Relaxed surfaces of Ni4TlPb4Bi8 (Pm)

Miller indices refer to the conventional cell with roughly a = 8.9 Å, b = 4.0 Å, c = 13.7 Å, beta = 101.5°. A slab's termination, or an adsorbate's site, needn't be the most stable one. Unless it was free, the lattice is the bulk crystal's, which may come from another functional.

A (001) slab (8 Bi, 4 Ni, 4 Pb and 1 Tl atoms), relaxed in r2SCAN with the first 8 atoms held:
17
Lattice="4.0209 0 0 0 9.0325 0 0 0 26.0065" pbc="T T F"
Bi 2.01 7.554 5.96
Bi 0 4.98 6.814
Pb 0 1.057 6.917
Ni 0 7.53 7.791
Ni 2.01 6.086 8.269
Pb 2.01 3.484 9.088
Bi 2.01 8.705 9.175
Bi 0 6 10.067
Tl 0 2.887 11.905
Bi 0 8.347 13.015
Pb 2.01 5.646 13.421
Bi 2.01 1.699 14.639
Ni 2.01 7.944 14.783
Ni 0 0.161 15.632
Bi 0 6.468 15.925
Pb 0 2.406 17.144
Bi 2.01 8.805 17.422

A (001) slab with H added as an adsorbate (16 Bi, 1 H, 8 Ni, 8 Pb and 2 Tl atoms), relaxed in r2SCAN with the first 16 atoms held:
35
Lattice="8.0418 0 0 0 9.0325 0 0 0 26.0065" pbc="T T F"
Bi 2.01 7.554 5.96
Bi 6.031 7.554 5.96
Bi 0 4.98 6.814
Bi 4.021 4.98 6.814
Pb 0 1.057 6.917
Pb 4.021 1.057 6.917
Ni 0 7.53 7.791
Ni 4.021 7.53 7.791
Ni 2.01 6.086 8.269
Ni 6.031 6.086 8.269
Pb 2.01 3.484 9.088
Pb 6.031 3.484 9.088
Bi 2.01 8.705 9.175
Bi 6.031 8.705 9.175
Bi 0 6 10.067
Bi 4.021 6 10.067
Tl 4.022 2.817 11.868
Tl 0.001 2.852 11.898
Bi 0.003 8.146 13.109
Bi 4.024 8.252 13.141
Pb 2.141 5.563 13.575
Pb 5.905 5.563 13.575
Bi 2.011 1.635 14.624
Bi 6.037 1.633 14.624
Ni 2.043 7.888 14.919
Ni 6.005 7.888 14.919
Ni 0.003 0.146 15.611
Ni 4.023 0.175 15.892
Bi 0.003 6.435 16.067
Bi 4.024 6.449 16.112
Pb 4.029 2.789 16.847
Pb 0.003 2.432 17.088
H 4.022 0.694 17.341
Bi 1.828 8.73 17.501
Bi 6.219 8.729 17.501
